Relaxed structures from a DFT study of S substituting for Ru at the coincidence interface of RuAl(110) with Ti(0001)

They can include metastable forms and reference structures, such as a clean host or a free molecule. Learned potentials proposed many of the starting structures, and made any amorphous part.

A periodic cell (Al60Ru59STi72), relaxed in r2SCAN with the first 38 atoms held:
192
Lattice="8.9482 4.2182 0 -2.9827 12.6547 0 -0.1492 -0.9537 22.2344" pbc="T T T"
Ti 2.856 1.254 19.24
Ti 2.778 13.701 19.25
Ti -0.05 1.439 19.283
Ti -1.22 3.969 19.327
Ti 4.975 8.47 19.323
Ti 6.72 10.925 19.283
Ti 3.974 11.203 19.319
Ti 5.659 13.474 19.33
Ti 6.041 5.853 19.366
Ti 3.259 6.085 19.406
Ti 0.498 6.358 19.377
Ti 2.273 8.807 19.404
Ti -0.477 9.043 19.405
Ti 7.348 3.346 19.546
Ti 4.458 3.516 19.536
Ti 1.592 3.727 19.467
Ti 1.17 11.446 19.471
Ti -1.696 11.624 19.53
Ru 5.856 7.551 21.419
Ru 5.816 11.782 21.43
Ru -0.094 3.385 21.458
Ru 2.894 3.369 21.535
Ru -0.136 7.584 21.454
Ru 2.866 7.565 21.456
Ru -0.166 11.747 21.544
Ru 2.815 11.728 21.479
Ru -0.139 -0.886 21.566
Ru 5.859 3.344 21.566
Al 1.38 1.241 21.705
Al 4.337 1.221 21.696
Al -1.605 5.46 21.748
Al 4.301 13.88 21.736
Al 4.407 5.44 21.793
Al 7.379 5.45 21.752
Al 1.424 5.458 21.792
Al -1.681 9.682 21.786
Al 1.304 9.677 21.804
Al 4.324 9.673 21.759
Ru 0.035 2.185 1.519
Ru 3.003 2.174 1.502
Al 1.522 4.29 1.507
Al 4.504 4.283 1.531
Al 7.477 4.284 1.543
Ru 0.022 6.396 1.535
Ru 6.009 6.401 1.542
Al -1.488 8.501 1.493
Al 1.508 8.505 1.5
Al 4.499 8.508 1.486
Al 7.489 8.511 1.486
Ru 2.996 10.612 1.549
Ru 5.984 10.612 1.528
Al -1.483 12.723 1.538
Al 1.497 12.718 1.514
Al 4.477 12.717 1.492
Ru 2.987 14.82 1.513
Ru 5.958 14.823 1.541
Ru 3.021 6.396 1.555
Ru -0.005 10.608 1.56
Ru 0.012 0.059 3.634
Al 1.518 2.168 3.641
Al 4.483 2.166 3.642
Ru 0.025 4.279 3.606
Ru 3.007 4.279 3.618
Ru 5.984 4.274 3.63
Ru 0.009 8.494 3.607
Ru 3.001 8.498 3.607
Ru 5.983 8.503 3.598
Ru 0.009 12.708 3.628
Ru 2.988 12.71 3.615
Ru 5.971 12.71 3.609
Al -1.475 6.387 3.655
Al 1.508 6.389 3.657
Al 4.506 6.389 3.656
Al 7.483 6.389 3.65
Al -1.492 10.601 3.669
Al 1.498 10.6 3.669
Al 4.487 10.604 3.663
Al 4.477 14.82 3.656
Ru 0.017 2.161 5.739
Ru 2.997 2.162 5.749
Al 1.531 4.277 5.704
Al 4.493 4.273 5.735
Al 7.466 4.27 5.746
Ru 3.009 6.389 5.741
Ru 5.984 6.382 5.747
Al -1.481 8.488 5.71
Al 1.504 8.487 5.707
Al 4.49 8.496 5.715
Al 7.466 8.493 5.683
Al -1.49 12.703 5.739
Al 1.488 12.704 5.722
Al 4.469 12.707 5.708
Ru 0.012 6.38 5.761
Ru 0.003 10.594 5.769
Ru 2.988 10.595 5.765
Ru 5.979 10.603 5.76
Ru 2.986 14.819 5.753
Ru 5.968 14.815 5.763
Al 1.506 2.138 7.825
Al 4.471 2.157 7.845
Ru 0.021 4.262 7.789
Al 1.517 6.375 7.823
Al 4.509 6.387 7.845
Al 7.472 6.366 7.841
Ru 0.017 8.493 7.847
Ru 2.979 8.48 7.846
Ru 6.006 8.498 7.81
Ru 2.965 12.702 7.83
Ru 5.958 12.698 7.812
Ru -0.004 0.04 7.883
Ru 3.01 4.288 7.862
Ru 5.972 4.264 7.885
Al -1.463 6.388 7.888
Al -1.502 10.588 7.887
Al 1.497 10.593 7.89
Al 4.474 10.59 7.866
Ru -0.011 12.684 7.862
Al 4.467 14.813 7.86
Al 1.519 4.153 9.789
Al -1.572 8.461 9.81
Al 4.545 8.492 9.817
Al 7.527 8.51 9.816
Al 4.425 12.722 9.813
Al 4.494 4.275 9.941
Al 7.445 4.263 9.938
Al 1.56 8.516 9.896
Al -1.516 12.679 9.899
Al 1.433 12.687 9.857
Ru 2.976 2.14 10.046
Ru 0.014 2.177 10.051
Ru 3.113 6.423 10.097
Ru 6.023 6.418 10.056
Ru 5.942 10.56 10.134
Ru 2.943 14.792 10.075
Ru 5.924 14.781 10.124
Ru -0.026 10.495 10.181
Ru 2.997 10.634 10.175
S 1.012 6.155 10.945
Ti 4.383 2.078 12.073
Ti 1.508 2.18 12.083
Ti 7.531 6.53 12.07
Ti 4.686 6.749 12.136
Ti 4.317 14.518 12.11
Ti -0.679 7.379 12.193
Ti 6.388 9.147 12.24
Ti 3.73 9.538 12.242
Ti -1.749 10.024 12.198
Ti 5.535 11.927 12.169
Ti 2.707 12.202 12.241
Ti 2.919 4.62 12.311
Ti 1.036 9.856 12.344
Ti -0.123 12.383 12.295
Ti -0.039 -0.112 12.361
Ti 5.975 4.307 12.398
Ti 0.146 4.582 12.434
Ti 2.052 7.31 12.682
Ti 2.9 1.315 14.524
Ti 0.069 1.554 14.52
Ti -0.511 8.939 14.542
Ti 6.742 10.871 14.516
Ti 5.598 13.509 14.505
Ti 2.772 13.788 14.504
Ti 7.404 3.402 14.649
Ti 4.5 3.627 14.621
Ti 6.199 5.973 14.569
Ti 4.971 8.467 14.585
Ti 3.97 11.155 14.552
Ti 1.121 11.422 14.644
Ti -1.659 11.597 14.617
Ti 1.71 3.825 14.663
Ti -1.166 4.008 14.674
Ti 3.427 6.135 14.667
Ti 0.512 6.342 14.683
Ti 2.271 8.899 14.775
Ti 4.341 1.976 16.973
Ti 1.467 2.195 16.994
Ti 7.592 6.601 17.007
Ti 4.819 6.891 17.025
Ti -0.775 7.403 16.998
Ti 6.476 9.279 17.012
Ti 3.713 9.551 17.04
Ti -1.903 9.962 17.021
Ti 5.352 11.879 16.973
Ti 2.527 12.066 17.009
Ti 4.219 14.405 16.993
Ti -0.124 -0.181 17.092
Ti 5.969 4.262 17.119
Ti 3.157 4.502 17.128
Ti 0.351 4.77 17.104
Ti 2.018 7.137 17.076
Ti 0.872 9.777 17.073
Ti -0.29 12.278 17.081

A periodic cell (Al60Ru59STi72), relaxed in r2SCAN with the first 38 atoms held:
192
Lattice="8.9482 4.2182 0 -2.9827 12.6547 0 -0.1492 -0.9537 22.2344" pbc="T T T"
Ti 2.856 1.254 19.24
Ti 2.778 13.701 19.25
Ti -0.05 1.439 19.283
Ti -1.22 3.969 19.327
Ti 4.975 8.47 19.323
Ti 6.72 10.925 19.283
Ti 3.974 11.203 19.319
Ti 5.659 13.474 19.33
Ti 6.041 5.853 19.366
Ti 3.259 6.085 19.406
Ti 0.498 6.358 19.377
Ti 2.273 8.807 19.404
Ti -0.477 9.043 19.405
Ti 7.348 3.346 19.546
Ti 4.458 3.516 19.536
Ti 1.592 3.727 19.467
Ti 1.17 11.446 19.471
Ti -1.696 11.624 19.53
Ru 5.856 7.551 21.419
Ru 5.816 11.782 21.43
Ru -0.094 3.385 21.458
Ru 2.894 3.369 21.535
Ru -0.136 7.584 21.454
Ru 2.866 7.565 21.456
Ru -0.166 11.747 21.544
Ru 2.815 11.728 21.479
Ru -0.139 -0.886 21.566
Ru 5.859 3.344 21.566
Al 1.38 1.241 21.705
Al 4.337 1.221 21.696
Al -1.605 5.46 21.748
Al 4.301 13.88 21.736
Al 4.407 5.44 21.793
Al 7.379 5.45 21.752
Al 1.424 5.458 21.792
Al -1.681 9.682 21.786
Al 1.304 9.677 21.804
Al 4.324 9.673 21.759
Ru 0.041 2.196 1.52
Ru 3.009 2.187 1.504
Al 1.53 4.3 1.508
Al 4.51 4.295 1.536
Al 7.481 4.295 1.545
Ru 0.029 6.407 1.534
Ru 6.016 6.412 1.544
Al -1.48 8.512 1.493
Al 1.513 8.516 1.496
Al 4.511 8.519 1.49
Al 7.497 8.521 1.487
Ru 3.002 10.623 1.549
Ru 5.991 10.625 1.527
Al -1.479 12.734 1.537
Al 1.506 12.729 1.513
Al 4.484 12.728 1.49
Ru 2.992 14.834 1.515
Ru 5.963 14.834 1.54
Ru 3.028 6.408 1.554
Ru 0.001 10.622 1.561
Ru 0.023 0.077 3.633
Al 1.526 2.189 3.643
Al 4.497 2.189 3.645
Ru 0.041 4.303 3.609
Ru 3.017 4.298 3.626
Ru 5.994 4.298 3.636
Ru 0.025 8.515 3.608
Ru 3.011 8.52 3.602
Ru 6.006 8.521 3.603
Ru 0.021 12.732 3.623
Ru 3.004 12.732 3.615
Ru 5.985 12.732 3.607
Al -1.462 6.409 3.652
Al 1.527 6.411 3.652
Al 4.515 6.411 3.659
Al 7.502 6.41 3.653
Al -1.479 10.623 3.669
Al 1.512 10.624 3.669
Al 4.503 10.624 3.659
Al 4.488 14.842 3.657
Ru 0.039 2.194 5.75
Al 1.534 4.306 5.731
Al 4.509 4.303 5.748
Al 7.481 4.3 5.75
Ru 0.046 6.421 5.741
Ru 3.023 6.414 5.749
Ru 6.005 6.413 5.746
Al -1.463 8.518 5.708
Al 1.527 8.526 5.718
Al 4.5 8.524 5.689
Al 7.522 8.525 5.7
Al -1.475 12.735 5.732
Al 1.504 12.738 5.713
Al 4.502 12.735 5.709
Ru 3.01 2.197 5.752
Ru 0.024 10.625 5.767
Ru 3.012 10.633 5.763
Ru 5.997 10.627 5.76
Ru 3.006 14.849 5.756
Ru 5.986 14.845 5.763
Al 1.52 2.199 7.842
Al 4.494 2.201 7.849
Al -1.437 6.417 7.824
Al 1.563 6.43 7.843
Al 7.506 6.402 7.83
Ru 0.023 8.523 7.849
Ru 3.041 8.545 7.826
Ru 6.02 8.525 7.787
Ru 0.007 12.739 7.844
Ru 2.994 12.736 7.811
Ru 5.999 12.748 7.837
Ru 0.019 0.072 7.879
Ru 0.06 4.328 7.854
Ru 3.027 4.309 7.883
Ru 5.993 4.308 7.895
Al 4.517 6.418 7.851
Al -1.465 10.635 7.883
Al 1.511 10.631 7.88
Al 4.522 10.645 7.887
Al 4.487 14.851 7.872
Al 7.529 8.448 9.79
Al 1.563 8.552 9.848
Al 4.587 8.575 9.812
Al 4.408 12.734 9.8
Al 1.468 12.768 9.827
Al 1.568 4.324 9.929
Al 4.506 4.33 9.95
Al 7.476 4.29 9.929
Al -1.42 8.555 9.865
Al -1.512 12.731 9.884
Ru 0.041 2.202 10.049
Ru 2.985 2.196 10.065
Ru 0.196 6.444 10.08
Ru 3.086 6.491 10.076
Ru 6.031 6.464 10.059
Ru 5.963 14.749 10.138
Ru 2.968 14.838 10.084
Ru 2.986 10.615 10.161
Ru 0.022 10.673 10.198
S 7.033 10.504 10.922
Ti 4.401 2.02 12.081
Ti 1.478 2.213 12.073
Ti 7.551 6.534 12.082
Ti 4.636 6.667 12.09
Ti 4.317 14.432 12.12
Ti 1.822 6.901 12.184
Ti 3.527 9.297 12.242
Ti 5.424 11.811 12.165
Ti 2.684 12.106 12.175
Ti -0.034 -0.117 12.343
Ti 0.017 4.777 12.28
Ti 0.912 9.763 12.303
Ti -1.83 10.038 12.29
Ti -0.153 12.365 12.277
Ti 5.995 4.259 12.386
Ti 3.061 4.458 12.4
Ti 6.202 8.95 12.431
Ti -0.766 7.496 12.595
Ti 2.884 1.32 14.511
Ti 0.032 1.499 14.537
Ti 6.157 5.952 14.538
Ti 3.901 11.064 14.503
Ti 5.578 13.381 14.497
Ti 2.747 13.706 14.489
Ti 7.401 3.349 14.626
Ti 1.633 3.804 14.615
Ti -1.153 4.005 14.645
Ti 3.342 6.148 14.596
Ti 2.128 8.652 14.607
Ti 6.631 10.778 14.639
Ti 1.133 11.359 14.6
Ti 4.529 3.59 14.66
Ti 0.569 6.324 14.652
Ti 4.937 8.418 14.7
Ti -0.568 9.093 14.725
Ti -1.716 11.608 14.652
Ti 4.33 1.953 16.972
Ti 1.46 2.176 16.984
Ti 7.566 6.606 16.992
Ti 4.785 6.825 17.026
Ti -0.792 7.38 17.027
Ti 3.654 9.514 17
Ti 5.323 11.838 16.956
Ti 2.517 12.064 17.013
Ti 4.202 14.39 16.991
Ti -0.14 -0.187 17.108
Ti 5.975 4.247 17.114
Ti 3.13 4.487 17.123
Ti 0.331 4.752 17.09
Ti 2.01 7.133 17.053
Ti 6.467 9.245 17.057
Ti 0.897 9.758 17.072
Ti -1.944 9.961 17.053
Ti -0.297 12.248 17.06

A periodic cell (Al60Ru59STi72), relaxed in r2SCAN with the first 38 atoms held:
192
Lattice="8.9482 4.2182 0 -2.9827 12.6547 0 -0.1492 -0.9537 22.2344" pbc="T T T"
Ti 2.856 1.254 19.24
Ti 2.778 13.701 19.25
Ti -0.05 1.439 19.283
Ti -1.22 3.969 19.327
Ti 4.975 8.47 19.323
Ti 6.72 10.925 19.283
Ti 3.974 11.203 19.319
Ti 5.659 13.474 19.33
Ti 6.041 5.853 19.366
Ti 3.259 6.085 19.406
Ti 0.498 6.358 19.377
Ti 2.273 8.807 19.404
Ti -0.477 9.043 19.405
Ti 7.348 3.346 19.546
Ti 4.458 3.516 19.536
Ti 1.592 3.727 19.467
Ti 1.17 11.446 19.471
Ti -1.696 11.624 19.53
Ru 5.856 7.551 21.419
Ru 5.816 11.782 21.43
Ru -0.094 3.385 21.458
Ru 2.894 3.369 21.535
Ru -0.136 7.584 21.454
Ru 2.866 7.565 21.456
Ru -0.166 11.747 21.544
Ru 2.815 11.728 21.479
Ru -0.139 -0.886 21.566
Ru 5.859 3.344 21.566
Al 1.38 1.241 21.705
Al 4.337 1.221 21.696
Al -1.605 5.46 21.748
Al 4.301 13.88 21.736
Al 4.407 5.44 21.793
Al 7.379 5.45 21.752
Al 1.424 5.458 21.792
Al -1.681 9.682 21.786
Al 1.304 9.677 21.804
Al 4.324 9.673 21.759
Ru 0.035 2.192 1.521
Ru 3.002 2.184 1.503
Al 1.523 4.295 1.512
Al 4.503 4.289 1.537
Al 7.475 4.29 1.544
Ru 0.024 6.4 1.537
Ru 6.01 6.405 1.548
Al -1.486 8.506 1.489
Al 1.509 8.51 1.498
Al 4.503 8.512 1.49
Al 7.492 8.515 1.488
Ru 2.998 10.615 1.548
Ru 5.987 10.616 1.529
Al -1.484 12.729 1.535
Al 1.5 12.723 1.512
Al 4.477 12.721 1.49
Ru 2.986 14.827 1.513
Ru 5.957 14.827 1.536
Ru 3.022 6.401 1.559
Ru -0.003 10.614 1.558
Ru 0.012 0.068 3.631
Al 1.515 2.179 3.644
Al 4.483 2.176 3.642
Ru 0.026 4.289 3.614
Ru 3.006 4.288 3.63
Ru 5.984 4.283 3.635
Ru 0.01 8.501 3.605
Ru 3.003 8.504 3.607
Ru 5.994 8.509 3.604
Ru 0.008 12.719 3.619
Ru 2.992 12.719 3.612
Ru 5.977 12.715 3.602
Al -1.469 6.394 3.661
Al 1.513 6.397 3.666
Al 4.504 6.397 3.668
Al 7.488 6.397 3.659
Al -1.496 10.609 3.656
Al 1.504 10.609 3.664
Al 4.492 10.611 3.661
Al 4.48 14.828 3.651
Al 1.522 4.292 5.729
Al 4.497 4.29 5.746
Al 7.467 4.286 5.745
Al -1.481 8.501 5.718
Al 1.499 8.51 5.701
Al 4.502 8.509 5.702
Al 7.491 8.507 5.712
Ru -0.006 10.606 5.745
Al -1.487 12.722 5.733
Al 1.478 12.716 5.705
Al 4.495 12.719 5.695
Ru 2.992 14.832 5.746
Ru 0.023 2.179 5.754
Ru 2.996 2.179 5.75
Ru 0.023 6.4 5.766
Ru 3.006 6.401 5.765
Ru 5.988 6.397 5.758
Ru 3 10.611 5.767
Ru 5.986 10.613 5.761
Ru 5.973 14.83 5.755
Al 1.514 2.171 7.841
Al 4.475 2.184 7.835
Ru 0.043 4.284 7.844
Al 7.482 6.39 7.848
Ru 2.995 8.492 7.82
Ru 5.996 8.505 7.815
Al 1.479 10.606 7.821
Ru 2.978 12.718 7.793
Ru 5.959 12.702 7.827
Ru 0 0.061 7.872
Ru 3.017 4.299 7.879
Ru 5.985 4.28 7.894
Al -1.462 6.388 7.871
Al 1.514 6.387 7.888
Al 4.508 6.391 7.875
Ru 0.025 8.507 7.854
Al -1.506 10.598 7.867
Al 4.483 10.598 7.886
Ru -0.005 12.694 7.856
Al 4.481 14.825 7.856
Al -1.527 8.464 9.839
Al 4.568 8.513 9.808
Al 7.527 8.468 9.828
Al 4.426 12.665 9.812
Al 1.458 12.787 9.801
Al 1.568 4.297 9.888
Al 4.509 4.299 9.934
Al 7.465 4.267 9.942
Al 1.464 8.443 9.87
Al -1.525 12.71 9.889
Ru 0.04 2.184 10.058
Ru 2.983 2.184 10.05
Ru 6.026 6.418 10.084
Ru 3.041 6.497 10.143
Ru 2.967 14.775 10.062
Ru 5.919 14.772 10.097
Ru 0.018 6.337 10.175
Ru -0.124 10.562 10.172
Ru 6.014 10.596 10.159
S 2.111 10.669 10.817
Ti 4.416 2.064 12.071
Ti 1.521 2.193 12.072
Ti 7.579 6.573 12.094
Ti 4.35 14.534 12.085
Ti 4.708 6.791 12.15
Ti 6.328 9.169 12.196
Ti 3.614 9.418 12.238
Ti -1.782 10.051 12.196
Ti 0.213 4.739 12.277
Ti 1.926 7.014 12.324
Ti -0.814 7.298 12.301
Ti 5.461 11.907 12.254
Ti -0.093 12.355 12.252
Ti -0.003 -0.093 12.37
Ti 5.997 4.314 12.399
Ti 3.103 4.516 12.369
Ti 2.699 12.29 12.376
Ti 0.88 9.661 12.584
Ti 2.921 1.311 14.49
Ti 0.078 1.549 14.532
Ti 3.885 11.055 14.534
Ti 5.553 13.516 14.514
Ti 2.797 13.804 14.549
Ti 7.42 3.412 14.645
Ti 1.695 3.835 14.615
Ti -1.137 4.049 14.58
Ti 6.198 5.974 14.562
Ti 3.384 6.156 14.619
Ti 0.564 6.401 14.636
Ti 5.012 8.489 14.582
Ti -0.662 8.923 14.65
Ti 6.708 10.821 14.606
Ti -1.641 11.587 14.61
Ti 4.531 3.626 14.668
Ti 2.27 8.697 14.688
Ti 1.118 11.43 14.671
Ti 4.33 1.958 16.97
Ti 1.48 2.193 16.983
Ti 7.593 6.618 16.986
Ti 4.803 6.869 17.015
Ti -0.78 7.384 17.035
Ti 6.479 9.249 17.024
Ti 3.696 9.523 17.013
Ti -1.921 9.961 17.032
Ti 5.338 11.862 16.96
Ti 2.535 12.064 17.028
Ti 4.213 14.418 17.012
Ti -0.123 -0.181 17.101
Ti 5.98 4.262 17.119
Ti 3.149 4.502 17.13
Ti 0.341 4.765 17.075
Ti 2.014 7.129 17.079
Ti 0.888 9.749 17.067
Ti -0.295 12.268 17.068

A periodic cell (Al60Ru59STi72), relaxed in r2SCAN with the first 38 atoms held:
192
Lattice="8.9482 4.2182 0 -2.9827 12.6547 0 -0.1492 -0.9537 22.2344" pbc="T T T"
Ti 2.856 1.254 19.24
Ti 2.778 13.701 19.25
Ti -0.05 1.439 19.283
Ti -1.22 3.969 19.327
Ti 4.975 8.47 19.323
Ti 6.72 10.925 19.283
Ti 3.974 11.203 19.319
Ti 5.659 13.474 19.33
Ti 6.041 5.853 19.366
Ti 3.259 6.085 19.406
Ti 0.498 6.358 19.377
Ti 2.273 8.807 19.404
Ti -0.477 9.043 19.405
Ti 7.348 3.346 19.546
Ti 4.458 3.516 19.536
Ti 1.592 3.727 19.467
Ti 1.17 11.446 19.471
Ti -1.696 11.624 19.53
Ru 5.856 7.551 21.419
Ru 5.816 11.782 21.43
Ru -0.094 3.385 21.458
Ru 2.894 3.369 21.535
Ru -0.136 7.584 21.454
Ru 2.866 7.565 21.456
Ru -0.166 11.747 21.544
Ru 2.815 11.728 21.479
Ru -0.139 -0.886 21.566
Ru 5.859 3.344 21.566
Al 1.38 1.241 21.705
Al 4.337 1.221 21.696
Al -1.605 5.46 21.748
Al 4.301 13.88 21.736
Al 4.407 5.44 21.793
Al 7.379 5.45 21.752
Al 1.424 5.458 21.792
Al -1.681 9.682 21.786
Al 1.304 9.677 21.804
Al 4.324 9.673 21.759
Ru 0.041 2.206 1.52
Ru 3.009 2.194 1.503
Al 1.529 4.306 1.512
Al 4.509 4.3 1.536
Al 7.481 4.301 1.54
Ru 0.031 6.412 1.538
Ru 6.016 6.42 1.546
Al -1.478 8.517 1.491
Al 1.517 8.52 1.499
Al 4.514 8.524 1.49
Al 7.501 8.526 1.49
Ru 3.006 10.627 1.549
Ru 5.994 10.629 1.529
Al -1.475 12.74 1.534
Al 1.508 12.734 1.511
Al 4.488 12.732 1.484
Ru 2.993 14.838 1.51
Ru 5.966 14.839 1.536
Ru 3.029 6.413 1.56
Ru 0.005 10.625 1.56
Ru 0.023 0.088 3.623
Al 1.527 2.2 3.643
Al 4.504 2.197 3.64
Ru 0.041 4.313 3.619
Ru 3.018 4.307 3.629
Ru 5.995 4.308 3.631
Ru 0.028 8.524 3.607
Ru 3.022 8.528 3.606
Ru 6.009 8.531 3.607
Ru 0.025 12.742 3.618
Ru 3.015 12.738 3.606
Ru 5.988 12.74 3.604
Al 4.488 14.851 3.644
Al -1.455 6.418 3.661
Al 1.527 6.42 3.665
Al 4.519 6.42 3.668
Al 7.502 6.421 3.656
Al -1.474 10.632 3.664
Al 1.519 10.632 3.667
Al 4.511 10.632 3.663
Ru 3.02 2.212 5.742
Al 1.54 4.323 5.737
Al 4.512 4.32 5.743
Al 7.487 4.32 5.737
Al -1.464 8.541 5.703
Al 1.534 8.541 5.703
Al 4.527 8.539 5.707
Al 7.512 8.542 5.72
Al -1.482 12.749 5.709
Al 1.534 12.751 5.692
Al 4.51 12.75 5.718
Ru 3.017 14.865 5.749
Ru 5.981 14.858 5.743
Ru 0.04 2.213 5.752
Ru 0.045 6.432 5.767
Ru 3.026 6.43 5.762
Ru 6.011 6.431 5.758
Ru 0.036 10.642 5.767
Ru 3.022 10.643 5.762
Ru 6.011 10.649 5.765
Al 1.529 2.231 7.829
Al 4.515 2.222 7.845
Al 7.512 6.433 7.844
Ru 0.037 8.531 7.828
Ru 3.035 8.547 7.814
Ru 6.035 8.543 7.831
Al -1.476 10.649 7.82
Ru 3.001 12.748 7.818
Ru 0.029 12.765 7.793
Ru 0.03 0.081 7.867
Ru 0.068 4.343 7.864
Ru 3.039 4.329 7.886
Ru 6.006 4.326 7.879
Al -1.441 6.43 7.888
Al 1.555 6.437 7.888
Al 4.526 6.434 7.861
Al 1.522 10.641 7.888
Al 4.526 10.651 7.865
Ru 6.02 12.767 7.852
Al 4.497 14.86 7.863
Al 4.573 8.516 9.815
Al 1.608 8.567 9.819
Al 1.483 12.732 9.814
Al 4.454 12.749 9.82
Al -1.479 12.86 9.803
Al 4.532 4.333 9.939
Al 7.478 4.32 9.91
Al 1.576 4.35 9.909
Al -1.5 8.492 9.882
Al 7.573 8.561 9.86
Ru 0.05 2.246 10.046
Ru 3.018 2.192 10.05
Ru 3.076 6.475 10.119
Ru 6.053 6.463 10.07
Ru 3.061 10.658 10.149
Ru 2.981 14.838 10.071
Ru 0.086 6.532 10.171
Ru 6.003 10.597 10.165
Ru 5.913 14.812 10.174
S -0.8 10.798 10.83
Ti 4.429 2.033 12.068
Ti 1.51 2.208 12.063
Ti 7.569 6.544 12.077
Ti 4.685 6.719 12.129
Ti 1.842 6.974 12.235
Ti 6.291 9.111 12.238
Ti 3.485 9.336 12.187
Ti 5.294 11.732 12.249
Ti 2.586 12.071 12.245
Ti 4.279 14.428 12.154
Ti 0.003 -0.163 12.289
Ti 0.203 4.691 12.322
Ti 0.777 9.633 12.252
Ti 6.036 4.27 12.386
Ti 3.094 4.479 12.388
Ti -0.921 7.198 12.355
Ti -0.188 12.441 12.387
Ti -1.984 9.844 12.62
Ti 2.9 1.327 14.546
Ti 0.045 1.486 14.496
Ti 6.16 5.937 14.549
Ti 2.684 13.7 14.5
Ti 7.424 3.332 14.616
Ti 4.542 3.59 14.645
Ti 1.657 3.796 14.64
Ti -1.168 4.014 14.582
Ti 3.342 6.144 14.595
Ti 0.531 6.323 14.636
Ti 4.954 8.442 14.579
Ti 2.161 8.685 14.599
Ti 6.642 10.812 14.609
Ti 3.851 11.017 14.586
Ti 1.03 11.255 14.574
Ti 5.425 13.335 14.625
Ti -0.562 8.893 14.685
Ti -1.736 11.624 14.713
Ti 4.323 1.969 16.995
Ti 1.452 2.157 16.978
Ti 7.582 6.605 16.981
Ti 4.789 6.844 17.009
Ti 1.995 7.118 17.049
Ti -0.798 7.363 17.04
Ti 6.457 9.233 17.021
Ti 3.663 9.48 17.008
Ti 0.888 9.735 17.044
Ti 5.316 11.823 17
Ti 2.505 12.046 16.998
Ti 4.189 14.392 17.009
Ti -0.149 -0.192 17.099
Ti 5.974 4.247 17.119
Ti 3.138 4.488 17.117
Ti 0.327 4.745 17.091
Ti -1.926 9.935 17.062
Ti -0.283 12.248 17.077
